Relaxed structures: R-3m Bi2Se3(0001) on P21 Te2O5(001)

7 cells of Bi2Se3(0001) on 4 of Te2O5(001), with [5-4-10] along [100]; the film is strained by −1.5% and −2.1% in the plane and +1.9% along its normal. The learned potential PET-MAD placed the film on the substrate, for up to three pairs of terminations. DFT then relaxed up to 6 Å on each side of the interface, with the rest of the substrate held and the rest of the film rigid, and the same atoms of each slab alone.

The interface (42 Bi, 120 O, 63 Se and 48 Te atoms), relaxed in r2SCAN+rVV10:
273
Lattice="0 10.7413 0 -9.3615 -5.3706 0 0 0 67.2" pbc="T T F"
O -7.599 0.84 7.483
O -2.918 0.84 7.483
O -7.599 6.211 7.483
O -2.918 6.211 7.483
Te -9.09 -4.074 8.369
Te -9.09 1.297 8.369
Te -4.409 1.297 8.369
Te -4.409 6.667 8.369
O -8.411 -2.689 9.596
O -8.411 2.681 9.596
O -3.73 2.681 9.596
O -3.73 8.052 9.596
O -8.939 -0.074 9.751
O -4.258 -0.074 9.751
O -8.939 5.297 9.751
O -4.258 5.297 9.751
O -6.292 -1.463 10.605
O -6.363 1.237 10.568
O -1.682 1.237 10.568
O -6.292 3.908 10.605
O -1.611 3.908 10.605
O -6.363 6.608 10.568
O -1.682 6.608 10.568
O -1.611 9.278 10.605
Te -7.532 -2.748 11.28
Te -7.532 2.623 11.28
Te -2.852 2.623 11.28
Te -2.852 7.994 11.28
Te -5.209 -0.087 11.429
Te -0.529 -0.087 11.429
Te -5.209 5.283 11.429
Te -0.529 5.283 11.429
O -8.686 -4.075 12.125
O -8.628 -1.387 12.1
O -3.947 -1.387 12.1
O -8.686 1.296 12.125
O -4.005 1.296 12.125
O -8.628 3.983 12.1
O -3.947 3.983 12.1
O -4.005 6.667 12.125
O -6.567 -2.83 12.94
O -6.567 2.541 12.94
O -1.886 2.541 12.94
O -1.886 7.911 12.94
O -6.036 -0.131 13.122
O -1.356 -0.131 13.122
O -6.036 5.239 13.122
O -1.356 5.239 13.122
Te -7.012 1.25 14.301
Te -2.331 1.25 14.301
Te -7.012 6.62 14.301
Te -2.331 6.62 14.301
O -5.369 1.565 15.137
O -0.688 1.565 15.137
O -5.369 6.936 15.137
O -0.688 6.936 15.137
O -7.709 -2.4 15.235
O -7.709 2.97 15.235
O -3.029 2.97 15.235
O -3.029 8.341 15.235
Te -9.352 -2.085 16.071
Te -4.672 -2.085 16.071
Te -9.352 3.286 16.071
Te -4.672 3.286 16.071
O -8.377 -0.704 17.251
O -3.696 -0.704 17.251
O -8.377 4.667 17.251
O -3.696 4.667 17.251
O -8.923 -3.358 17.434
O -8.923 2.013 17.434
O -4.242 2.013 17.434
O -4.242 7.383 17.434
O -6.297 -2.075 18.235
O -6.297 3.296 18.235
O -1.616 3.296 18.235
O -1.616 8.667 18.235
O -6.311 0.617 18.273
O -1.63 0.617 18.273
O -6.311 5.987 18.273
O -1.63 5.987 18.273
Te -7.526 -0.71 18.903
Te -2.845 -0.71 18.903
Te -7.526 4.66 18.903
Te -2.845 4.66 18.903
Te -5.186 1.944 19.096
Te -0.505 1.944 19.096
Te -5.186 7.314 19.096
Te -0.505 7.314 19.096
O -8.651 -4.754 19.727
O -8.651 0.617 19.727
O -3.97 0.617 19.727
O -3.97 5.987 19.727
O -8.637 -2.063 19.765
O -3.957 -2.063 19.765
O -8.637 3.308 19.765
O -3.957 3.308 19.765
O -6.583 -0.779 20.566
O -1.902 -0.779 20.566
O -6.583 4.591 20.566
O -1.902 4.591 20.566
O -6.036 -3.433 20.749
O -6.036 1.937 20.749
O -1.356 1.937 20.749
O -1.356 7.308 20.749
Te -7.012 -2.052 21.928
Te -7.012 3.318 21.928
Te -2.331 3.318 21.928
Te -2.331 8.689 21.928
O -5.369 -1.737 22.765
O -5.369 3.634 22.765
O -0.688 3.634 22.765
O -0.688 9.004 22.765
O -7.709 -0.332 22.862
O -3.029 -0.332 22.862
O -7.709 5.039 22.862
O -3.029 5.039 22.862
Te -9.352 -0.016 23.698
Te -4.672 -0.016 23.698
Te -9.352 5.354 23.698
Te -4.672 5.354 23.698
O -8.399 -4.029 24.912
O -8.4 1.335 24.926
O -3.719 1.341 24.913
O -3.721 6.705 24.926
O -8.94 -1.322 25.044
O -4.255 -1.321 25.045
O -8.942 4.051 25.048
O -4.263 4.055 25.054
O -6.342 -2.722 25.914
O -6.326 -0.04 25.898
O -1.651 -0.039 25.895
O -6.345 2.652 25.932
O -1.666 2.655 25.921
O -6.331 5.331 25.899
O -1.649 5.33 25.902
O -1.668 8.018 25.922
Te -7.561 -4.053 26.583
Te -7.559 1.312 26.599
Te -2.884 1.317 26.585
Te -2.881 6.679 26.599
Te -5.194 -1.399 26.706
Te -5.198 3.981 26.723
Te -0.514 3.975 26.708
Te -0.521 9.343 26.711
O -8.692 -2.716 27.382
O -8.687 -0.045 27.42
O -4.007 -0.042 27.413
O -8.685 2.659 27.388
O -4.009 2.657 27.384
O -8.691 5.334 27.411
O -4.003 5.335 27.438
O -4.003 8.027 27.39
O -6.637 1.311 28.281
O -1.967 1.317 28.264
O -6.654 6.677 28.268
O -1.93 6.703 28.269
O -6.093 -1.438 28.366
O -6.075 3.945 28.396
O -1.412 3.952 28.381
O -1.391 9.32 28.387
Te -6.631 -0.065 29.649
Te -2.08 -0.064 29.621
Te -6.838 5.282 29.606
Te -1.847 5.359 29.655
O -5.054 0.415 30.345
O -0.24 5.823 30.287
O -0.586 0.467 30.449
O -5.4 5.797 30.533
Se -5.878 -2.7 32.828
Se -0.531 3.386 32.839
Se -1.882 7.279 32.841
Se -3.177 0.337 32.918
Se -7.224 1.133 32.878
Se -4.493 4.124 32.883
Se -8.489 4.906 32.91
Bi -8.084 -3.488 34.436
Bi -5.438 -0.431 34.438
Bi -0.09 5.706 34.397
Bi -4.09 6.481 34.404
Bi -2.738 2.652 34.489
Bi -6.738 3.421 34.507
Bi -1.404 9.561 34.491
Se -3.631 -1.96 36.399
Se -7.657 -1.182 36.397
Se -0.925 1.098 36.432
Se -8.97 2.628 36.425
Se -2.302 4.966 36.408
Se -6.302 5.726 36.41
Se -4.945 1.864 36.454
Bi -5.851 -2.719 38.379
Bi -3.176 0.35 38.379
Bi -7.188 1.117 38.379
Bi -0.501 3.419 38.379
Bi -4.513 4.186 38.379
Bi -8.525 4.954 38.379
Bi -1.839 7.255 38.379
Se -8.077 -3.483 39.976
Se -5.402 -0.414 39.976
Se -2.728 2.655 39.976
Se -6.74 3.422 39.976
Se -0.053 5.724 39.976
Se -4.065 6.491 39.976
Se -1.39 9.56 39.976
Se -3.626 -1.956 42.766
Se -7.638 -1.189 42.766
Se -0.952 1.113 42.766
Se -4.964 1.88 42.766
Se -8.976 2.648 42.766
Se -2.289 4.949 42.766
Se -6.301 5.716 42.766
Bi -5.853 -2.719 44.362
Bi -3.178 0.35 44.362
Bi -7.19 1.118 44.362
Bi -0.503 3.419 44.362
Bi -4.515 4.186 44.362
Bi -8.527 4.954 44.362
Bi -1.841 7.255 44.362
Se -8.08 -3.486 46.332
Se -5.406 -0.417 46.332
Se -2.731 2.651 46.332
Se -6.743 3.419 46.332
Se -0.056 5.72 46.332
Se -4.068 6.488 46.332
Se -1.394 9.557 46.332
Bi -3.622 -1.951 48.302
Bi -7.634 -1.184 48.302
Bi -0.947 1.117 48.302
Bi -4.959 1.885 48.302
Bi -8.971 2.652 48.302
Bi -2.284 4.954 48.302
Bi -6.297 5.721 48.302
Se -5.848 -2.716 49.899
Se -3.174 0.353 49.899
Se -7.186 1.12 49.899
Se -0.499 3.422 49.899
Se -4.511 4.189 49.899
Se -8.523 4.957 49.899
Se -1.836 7.258 49.899
Se -8.084 -3.49 52.69
Se -5.409 -0.421 52.69
Se -2.735 2.648 52.69
Se -6.747 3.415 52.69
Se -0.06 5.716 52.69
Se -4.072 6.484 52.69
Se -1.397 9.553 52.69
Bi -3.624 -1.951 54.285
Bi -7.636 -1.184 54.285
Bi -0.949 1.118 54.285
Bi -4.961 1.885 54.285
Bi -8.973 2.652 54.285
Bi -2.286 4.954 54.285
Bi -6.298 5.721 54.285
Se -5.845 -2.713 56.236
Se -3.17 0.356 56.236
Se -7.182 1.123 56.236
Se -0.495 3.425 56.236
Se -4.507 4.192 56.236
Se -8.519 4.959 56.236
Se -1.833 7.261 56.236
Bi -8.07 -3.474 58.2
Bi -5.395 -0.405 58.2
Bi -2.72 2.664 58.2
Bi -6.733 3.431 58.2
Bi -0.046 5.733 58.2
Bi -4.058 6.5 58.2
Bi -1.383 9.569 58.2
Se -3.608 -1.936 59.778
Se -7.62 -1.169 59.778
Se -0.933 1.133 59.778
Se -4.945 1.9 59.778
Se -8.957 2.667 59.778
Se -2.271 4.969 59.778
Se -6.283 5.736 59.778

The strained slab of R-3m Bi2Se3(0001) alone (42 Bi and 63 Se atoms), relaxed in r2SCAN+rVV10:
105
Lattice="0 10.7413 0 -9.3615 -5.3706 0 0 0 40.32" pbc="T T F"
Se -5.918 -2.733 6.713
Se -3.244 0.336 6.713
Se -7.256 1.104 6.713
Se -0.569 3.405 6.713
Se -4.581 4.173 6.713
Se -8.593 4.94 6.713
Se -1.906 7.241 6.713
Bi -8.146 -3.496 8.292
Bi -5.471 -0.427 8.292
Bi -2.796 2.642 8.292
Bi -6.808 3.409 8.292
Bi -0.121 5.711 8.292
Bi -4.133 6.478 8.292
Bi -1.459 9.547 8.292
Se -3.682 -1.959 10.258
Se -7.694 -1.192 10.258
Se -1.007 1.11 10.258
Se -5.019 1.877 10.258
Se -9.031 2.644 10.258
Se -2.345 4.946 10.258
Se -6.357 5.713 10.258
Bi -5.91 -2.721 12.208
Bi -3.235 0.348 12.208
Bi -7.247 1.115 12.208
Bi -0.56 3.417 12.208
Bi -4.572 4.184 12.208
Bi -8.584 4.951 12.208
Bi -1.897 7.253 12.208
Se -8.136 -3.486 13.805
Se -5.461 -0.417 13.805
Se -2.787 2.652 13.805
Se -6.799 3.42 13.805
Se -0.112 5.721 13.805
Se -4.124 6.488 13.805
Se -1.449 9.557 13.805
Se -3.685 -1.958 16.595
Se -7.697 -1.191 16.595
Se -1.01 1.111 16.595
Se -5.022 1.878 16.595
Se -9.034 2.645 16.595
Se -2.348 4.947 16.595
Se -6.36 5.714 16.595
Bi -5.912 -2.721 18.191
Bi -3.237 0.348 18.191
Bi -7.249 1.115 18.191
Bi -0.562 3.417 18.191
Bi -4.574 4.184 18.191
Bi -8.586 4.951 18.191
Bi -1.899 7.253 18.191
Se -8.139 -3.489 20.161
Se -5.465 -0.42 20.161
Se -2.79 2.649 20.161
Se -6.802 3.416 20.161
Se -0.115 5.718 20.161
Se -4.127 6.485 20.161
Se -1.452 9.554 20.161
Bi -3.681 -1.954 22.131
Bi -7.693 -1.187 22.131
Bi -1.006 1.115 22.131
Bi -5.018 1.882 22.131
Bi -9.03 2.649 22.131
Bi -2.343 4.951 22.131
Bi -6.355 5.718 22.131
Se -5.907 -2.718 23.728
Se -3.232 0.35 23.728
Se -7.244 1.118 23.728
Se -0.558 3.42 23.728
Se -4.57 4.187 23.728
Se -8.582 4.954 23.728
Se -1.895 7.256 23.728
Se -8.143 -3.493 26.518
Se -5.468 -0.424 26.518
Se -2.793 2.645 26.518
Se -6.806 3.412 26.518
Se -0.119 5.714 26.518
Se -4.131 6.481 26.518
Se -1.456 9.55 26.518
Bi -3.683 -1.954 28.114
Bi -7.695 -1.187 28.114
Bi -1.008 1.115 28.114
Bi -5.02 1.882 28.114
Bi -9.032 2.649 28.114
Bi -2.345 4.951 28.114
Bi -6.357 5.718 28.114
Se -5.904 -2.716 30.065
Se -3.229 0.353 30.065
Se -7.241 1.12 30.065
Se -0.554 3.422 30.065
Se -4.566 4.189 30.065
Se -8.578 4.957 30.065
Se -1.891 7.258 30.065
Bi -8.129 -3.477 32.028
Bi -5.454 -0.408 32.028
Bi -2.779 2.661 32.028
Bi -6.791 3.428 32.028
Bi -0.104 5.73 32.028
Bi -4.117 6.497 32.028
Bi -1.442 9.566 32.028
Se -3.667 -1.939 33.607
Se -7.679 -1.172 33.607
Se -0.992 1.13 33.607
Se -5.004 1.897 33.607
Se -9.016 2.664 33.607
Se -2.329 4.966 33.607
Se -6.341 5.733 33.607
